Relaxed surfaces of Sr2Mg12Ag7 (P-6)

Miller indices refer to the conventional cell with roughly a = 11.1 Å, c = 4.5 Å. A slab's termination, or an adsorbate's site, needn't be the most stable one. Unless it was free, the lattice is the bulk crystal's, which may come from another functional.

A (10-10) slab (7 Ag, 12 Mg and 2 Sr atoms), relaxed in r2SCAN with the first 11 atoms held:
21
Lattice="4.4434 0 0 0 11.0958 0 0 0 23.6522" pbc="T T F"
Ag 0 1.989 6.561
Mg 2.222 3.943 6.755
Mg 2.222 7.236 6.989
Mg 0 10.201 7.11
Ag 0 5.537 7.515
Mg 2.222 1.109 8.005
Ag 2.222 9.492 8.662
Mg 0 3.179 8.927
Mg 0 7.836 9.068
Mg 2.222 5.403 9.656
Ag 2.222 2.62 10.545
Sr 0 11.088 10.839
Mg 2.222 8.168 11.209
Ag 0 6.369 11.442
Mg 0 3.647 11.856
Mg 2.222 1.817 13.271
Ag 2.222 10.066 13.339
Mg 0 8.39 13.373
Sr 2.222 5.508 13.848
Ag 0 2.951 14.476
Mg 0 0.117 14.585

A (10-10) slab with H added as an adsorbate (14 Ag, 1 H, 24 Mg and 4 Sr atoms), relaxed in r2SCAN with the first 22 atoms held:
43
Lattice="8.8867 0 0 0 11.0958 0 0 0 23.6522" pbc="T T F"
Ag 0 1.989 6.561
Ag 4.443 1.989 6.561
Mg 2.222 3.943 6.755
Mg 6.665 3.943 6.755
Mg 2.222 7.236 6.989
Mg 6.665 7.236 6.989
Mg 0 10.201 7.11
Mg 4.443 10.201 7.11
Ag 0 5.537 7.515
Ag 4.443 5.537 7.515
Mg 2.222 1.109 8.005
Mg 6.665 1.109 8.005
Ag 2.222 9.492 8.662
Ag 6.665 9.492 8.662
Mg 0 3.179 8.927
Mg 4.443 3.179 8.927
Mg 0 7.836 9.068
Mg 4.443 7.836 9.068
Mg 2.222 5.403 9.656
Mg 6.665 5.403 9.656
Ag 2.222 2.62 10.545
Ag 6.665 2.62 10.545
Sr 4.443 0.007 10.831
Sr 0 11.068 10.889
Mg 2.213 8.178 11.222
Mg 6.673 8.178 11.222
Ag 0 6.337 11.318
Ag 4.443 6.411 11.472
Mg 0 3.627 11.847
Mg 4.443 3.695 11.864
Mg 2.24 1.831 13.266
Mg 6.647 1.831 13.266
Ag 2.215 10.078 13.343
Ag 6.672 10.078 13.343
Mg 4.443 8.401 13.409
Mg 0 8.323 13.476
Sr 2.091 5.588 13.905
Sr 6.796 5.588 13.905
Ag 0 2.924 14.458
Ag 4.443 3.005 14.482
Mg 0 0.121 14.569
Mg 4.443 0.134 14.567
H 0 6.795 14.616

A (10-10) slab with H added as an adsorbate (14 Ag, 1 H, 24 Mg and 4 Sr atoms), relaxed in r2SCAN with the first 22 atoms held:
43
Lattice="8.8867 0 0 0 11.0958 0 0 0 23.6522" pbc="T T F"
Ag 0 1.989 6.561
Ag 4.443 1.989 6.561
Mg 2.222 3.943 6.755
Mg 6.665 3.943 6.755
Mg 2.222 7.236 6.989
Mg 6.665 7.236 6.989
Mg 0 10.201 7.11
Mg 4.443 10.201 7.11
Ag 0 5.537 7.515
Ag 4.443 5.537 7.515
Mg 2.222 1.109 8.005
Mg 6.665 1.109 8.005
Ag 2.222 9.492 8.662
Ag 6.665 9.492 8.662
Mg 0 3.179 8.927
Mg 4.443 3.179 8.927
Mg 0 7.836 9.068
Mg 4.443 7.836 9.068
Mg 2.222 5.403 9.656
Mg 6.665 5.403 9.656
Ag 2.222 2.62 10.545
Ag 6.665 2.62 10.545
Sr 0 0.01 10.823
Sr 4.443 0.015 10.859
Mg 2.225 8.183 11.214
Mg 6.661 8.183 11.214
Ag 0 6.388 11.447
Ag 4.443 6.405 11.466
Mg 0 3.637 11.832
Mg 4.443 3.687 11.862
Mg 2.203 1.875 13.278
Mg 6.683 1.875 13.278
Ag 2.22 10.119 13.329
Ag 6.666 10.119 13.329
Mg 4.443 8.418 13.388
Mg 0 8.483 13.355
Sr 2.128 5.551 13.943
Sr 6.758 5.551 13.943
Mg 4.443 0.184 14.549
Mg 0 0.255 14.539
Ag 4.443 3.022 14.47
Ag 0 3.101 14.562
H 0 4.835 15.191

A (10-10) slab with H added as an adsorbate (14 Ag, 1 H, 24 Mg and 4 Sr atoms), relaxed in r2SCAN with the first 22 atoms held:
43
Lattice="8.8867 0 0 0 11.0958 0 0 0 23.6522" pbc="T T F"
Mg 0 0.083 6.553
Mg 4.443 0.083 6.553
Ag 0 2.917 6.604
Ag 4.443 2.917 6.604
Sr 2.222 5.499 7.255
Sr 6.665 5.499 7.255
Mg 2.222 1.795 7.849
Mg 6.665 1.795 7.849
Mg 0 8.359 7.777
Mg 4.443 8.359 7.777
Ag 2.222 10.036 7.803
Ag 6.665 10.036 7.803
Mg 0 3.621 9.199
Mg 4.443 3.621 9.199
Ag 0 6.331 9.736
Ag 4.443 6.331 9.736
Mg 2.222 8.112 9.909
Mg 6.665 8.112 9.909
Sr 0 0 10.296
Sr 4.443 0 10.296
Ag 2.222 2.62 10.607
Ag 6.665 2.62 10.607
Mg 2.224 5.394 11.389
Mg 6.662 5.394 11.389
Mg 4.443 7.853 12.036
Mg 0 3.235 12.141
Mg 4.443 3.224 12.144
Mg 0 7.827 12.068
Ag 2.216 9.488 12.472
Ag 6.671 9.488 12.472
Mg 2.229 1.115 13.118
Mg 6.658 1.115 13.118
Ag 0 5.484 13.642
Ag 4.443 5.573 13.6
Mg 4.443 10.179 14.002
Mg 0 10.271 13.985
Mg 2.229 7.248 14.13
Mg 6.658 7.248 14.13
Mg 2.254 3.929 14.326
Mg 6.633 3.929 14.326
H 0 7.185 14.304
Ag 0 2.046 14.52
Ag 4.443 1.98 14.516

A (12-31) slab with Cl added as an adsorbate (28 Ag, 1 Cl, 48 Mg and 8 Sr atoms), relaxed in r2SCAN with the first 42 atoms held:
85
Lattice="11.9524 0 0 1.8466 14.0954 0 0 0 25.6629" pbc="T T F"
Ag 9.408 0.133 6.791
Ag 12.226 8.012 6.768
Mg 7.309 8.977 6.815
Ag 8.85 6.546 6.893
Ag 4.533 4.372 7.134
Mg 2.759 6.676 7.128
Mg 2.249 9.859 7.143
Sr 7.799 3.189 7.248
Mg 11.088 11.379 7.203
Mg 1.787 13.03 7.29
Mg 4.391 1.596 7.468
Mg 11.336 2.023 7.489
Mg 1.978 3.522 7.453
Mg 8.64 13.711 7.496
Sr 5.335 12.028 7.686
Mg 11.457 5.521 7.777
Mg 6.191 6.353 7.871
Ag 4.683 8.714 7.863
Ag 1.775 0.836 8.2
Mg 10.029 8.622 8.213
Ag 8.534 11.032 8.159
Ag 12.92 11.177 9.303
Ag 1.847 5.361 9.52
Mg 8.897 5.965 9.537
Ag 10.41 3.548 9.565
Mg 12.838 8.196 9.616
Ag 6.16 1.378 9.732
Mg 4.35 3.746 9.827
Sr 9.475 0.159 9.988
Mg 3.971 6.948 9.975
Mg 3.401 10.015 10.09
Mg 2.782 13.084 10.237
Mg 3.574 0.532 10.344
Mg 10.358 10.786 10.342
Mg 7.867 12.689 10.337
Mg 1.129 2.631 10.522
Sr 6.997 9.053 10.457
Ag 6.356 5.674 10.717
Mg 7.85 3.29 10.792
Ag 10.255 8.045 10.971
Mg 11.599 5.585 11.052
Ag 5.205 11.932 11.089
Ag 2.578 8.186 12.07
Ag 3.458 2.352 12.336
Ag 11.994 0.534 12.428
Mg 10.505 3.002 12.392
Mg 2.511 5.22 12.455
Ag 9.697 12.473 12.47
Mg 6.039 0.764 12.64
Mg 5.597 3.96 12.773
Sr 12.955 11.283 12.775
Mg 5.059 7.052 12.868
Mg 12.004 7.81 13.109
Mg 9.458 9.699 13.088
Mg 4.395 10.149 13.074
Mg 7.096 11.675 13.089
Sr 8.652 6.088 13.314
Mg 4.512 13.682 13.305
Mg 9.394 0.347 13.619
Ag 7.952 2.743 13.634
Mg 1.228 2.624 13.84
Ag 11.881 5.104 13.882
Ag 6.822 8.969 13.927
Ag 4.238 5.209 14.831
Mg 4.166 2.202 15.115
Ag 6.933 13.481 15.106
Ag 11.222 9.57 15.211
Ag 3.344 11.665 15.199
Mg 0.119 0.032 15.252
Mg 9.498 11.981 15.307
Sr 2.592 8.328 15.55
Mg 7.092 1.04 15.771
Mg 6.628 4.122 15.769
Mg 6.03 7.126 15.824
Mg 5.939 10.827 15.814
Mg 1.848 4.751 15.981
Mg 11.138 6.875 16.01
Mg 8.668 8.852 16.01
Sr 10.245 3.13 16.109
Mg 12.719 11.518 16.337
Ag 11.341 13.893 16.286
Ag 1.615 2.024 16.458
Ag 8.524 6.059 16.496
Mg 4.702 13.667 16.587
Cl 1.193 6.623 17.525

A (12-31) slab with Cl added as an adsorbate (28 Ag, 1 Cl, 48 Mg and 8 Sr atoms), relaxed in r2SCAN with the first 42 atoms held:
85
Lattice="11.9524 0 0 1.8466 14.0954 0 0 0 25.6629" pbc="T T F"
Mg 4.753 13.596 6.551
Ag 1.674 1.973 6.712
Ag 8.586 5.972 6.679
Mg 12.818 11.441 6.785
Ag 11.433 13.819 6.893
Sr 10.319 3.071 7.084
Mg 8.733 8.761 7.144
Mg 1.808 4.723 7.233
Mg 11.22 6.747 7.174
Mg 6.087 7.058 7.312
Mg 5.988 10.721 7.292
Mg 6.702 4.034 7.44
Mg 7.194 0.963 7.465
Sr 2.658 8.28 7.656
Mg 9.571 11.894 7.794
Ag 11.31 9.457 7.856
Mg 2.054 14.06 7.933
Mg 4.215 2.139 8.027
Ag 3.429 11.602 7.972
Ag 6.998 13.412 8.007
Ag 4.267 5.151 8.268
Ag 6.854 8.901 9.224
Mg 1.276 2.56 9.339
Ag 11.907 5.027 9.38
Mg 9.502 0.272 9.559
Ag 8.008 2.656 9.634
Mg 4.628 13.709 9.829
Sr 8.649 6.036 9.894
Mg 12.01 7.768 10.009
Mg 9.519 9.671 10.014
Mg 7.072 11.609 10.007
Mg 4.434 10.066 10.113
Mg 5.052 6.997 10.26
Mg 5.623 3.93 10.376
Sr 12.973 11.237 10.363
Mg 6.002 0.729 10.524
Ag 9.659 12.455 10.619
Mg 2.538 5.178 10.735
Ag 0.109 0.53 10.786
Ag 3.498 2.343 10.831
Mg 10.548 2.948 10.813
Ag 2.574 8.139 11.089
Mg 11.631 5.562 12.103
Ag 5.236 11.927 12.078
Ag 10.26 8.027 12.186
Mg 7.806 3.231 12.353
Ag 6.354 5.636 12.508
Mg 1.12 2.596 12.7
Sr 7.005 9.044 12.673
Mg 10.394 10.768 12.787
Mg 7.889 12.665 12.846
Mg 3.63 0.528 12.865
Mg 2.845 13.126 12.9
Mg 3.472 10.008 13.111
Sr 9.472 0.159 13.176
Mg 4.357 3.654 13.21
Mg 4.026 6.924 13.204
Mg 12.872 8.173 13.451
Ag 6.207 1.309 13.599
Ag 10.363 3.52 13.569
Ag 1.907 5.271 13.632
Mg 8.898 5.947 13.562
Ag 12.973 11.174 13.832
Ag 1.773 0.855 14.934
Mg 10.071 8.581 14.904
Ag 8.612 10.972 14.957
Mg 11.491 5.511 15.345
Mg 6.275 6.39 15.311
Ag 4.734 8.72 15.317
Sr 5.405 12.054 15.573
Mg 4.355 1.651 15.729
Mg 11.346 2.032 15.659
Mg 8.746 13.614 15.723
Mg 1.972 3.531 15.758
Ag 4.524 4.432 15.814
Mg 1.844 13.014 15.844
Sr 7.852 3.227 15.9
Mg 2.747 6.695 16.009
Mg 2.287 9.849 16.012
Mg 11.163 11.32 15.951
Ag 8.921 6.53 16.245
Mg 7.38 8.978 16.344
Ag 9.483 0.107 16.355
Ag 12.25 8.022 16.361
Cl 6.855 13.967 17.349

A (12-31) slab with Cl added as an adsorbate (28 Ag, 1 Cl, 48 Mg and 8 Sr atoms), relaxed in r2SCAN with the first 42 atoms held:
85
Lattice="11.9524 0 0 1.8466 14.0954 0 0 0 25.6629" pbc="T T F"
Mg 4.753 13.596 6.551
Ag 1.674 1.973 6.712
Ag 8.586 5.972 6.679
Mg 12.818 11.441 6.785
Ag 11.433 13.819 6.893
Sr 10.319 3.071 7.084
Mg 8.733 8.761 7.144
Mg 1.808 4.723 7.233
Mg 11.22 6.747 7.174
Mg 6.087 7.058 7.312
Mg 5.988 10.721 7.292
Mg 6.702 4.034 7.44
Mg 7.194 0.963 7.465
Sr 2.658 8.28 7.656
Mg 9.571 11.894 7.794
Ag 11.31 9.457 7.856
Mg 2.054 14.06 7.933
Mg 4.215 2.139 8.027
Ag 3.429 11.602 7.972
Ag 6.998 13.412 8.007
Ag 4.267 5.151 8.268
Ag 6.854 8.901 9.224
Mg 1.276 2.56 9.339
Ag 11.907 5.027 9.38
Mg 9.502 0.272 9.559
Ag 8.008 2.656 9.634
Mg 4.628 13.709 9.829
Sr 8.649 6.036 9.894
Mg 12.01 7.768 10.009
Mg 9.519 9.671 10.014
Mg 7.072 11.609 10.007
Mg 4.434 10.066 10.113
Mg 5.052 6.997 10.26
Mg 5.623 3.93 10.376
Sr 12.973 11.237 10.363
Mg 6.002 0.729 10.524
Ag 9.659 12.455 10.619
Mg 2.538 5.178 10.735
Ag 0.109 0.53 10.786
Ag 3.498 2.343 10.831
Mg 10.548 2.948 10.813
Ag 2.574 8.139 11.089
Mg 11.638 5.567 12.101
Ag 5.23 11.94 12.081
Ag 10.26 8.038 12.178
Mg 7.828 3.275 12.362
Ag 6.354 5.654 12.534
Mg 1.117 2.575 12.733
Sr 7.002 9.066 12.675
Mg 10.366 10.805 12.798
Mg 3.632 0.539 12.901
Mg 7.886 12.686 12.852
Mg 2.855 13.169 12.921
Sr 9.49 0.181 13.14
Mg 4.344 3.637 13.124
Mg 3.459 10.006 13.113
Mg 4.026 6.928 13.251
Mg 12.839 8.209 13.438
Ag 6.217 1.351 13.5
Ag 10.365 3.549 13.575
Ag 1.902 5.281 13.647
Mg 8.911 5.975 13.585
Ag 12.966 11.213 13.821
Mg 9.997 8.666 14.861
Ag 1.871 0.868 15.036
Ag 8.577 11.095 15.029
Mg 11.493 5.545 15.345
Mg 6.368 6.48 15.345
Ag 4.709 8.726 15.358
Ag 4.402 4.714 15.546
Sr 5.372 12.027 15.504
Mg 11.376 2.038 15.624
Mg 4.425 1.849 15.695
Mg 8.781 13.743 15.698
Mg 1.966 3.566 15.8
Mg 1.901 13.017 15.861
Sr 7.792 3.222 15.96
Mg 2.606 6.8 16.025
Mg 2.233 9.875 16.012
Mg 11.154 11.349 15.955
Ag 9.57 0.09 16.305
Ag 8.989 6.615 16.282
Ag 12.118 8.095 16.376
Mg 7.38 9.075 16.399
Cl 6.05 1.242 17.468
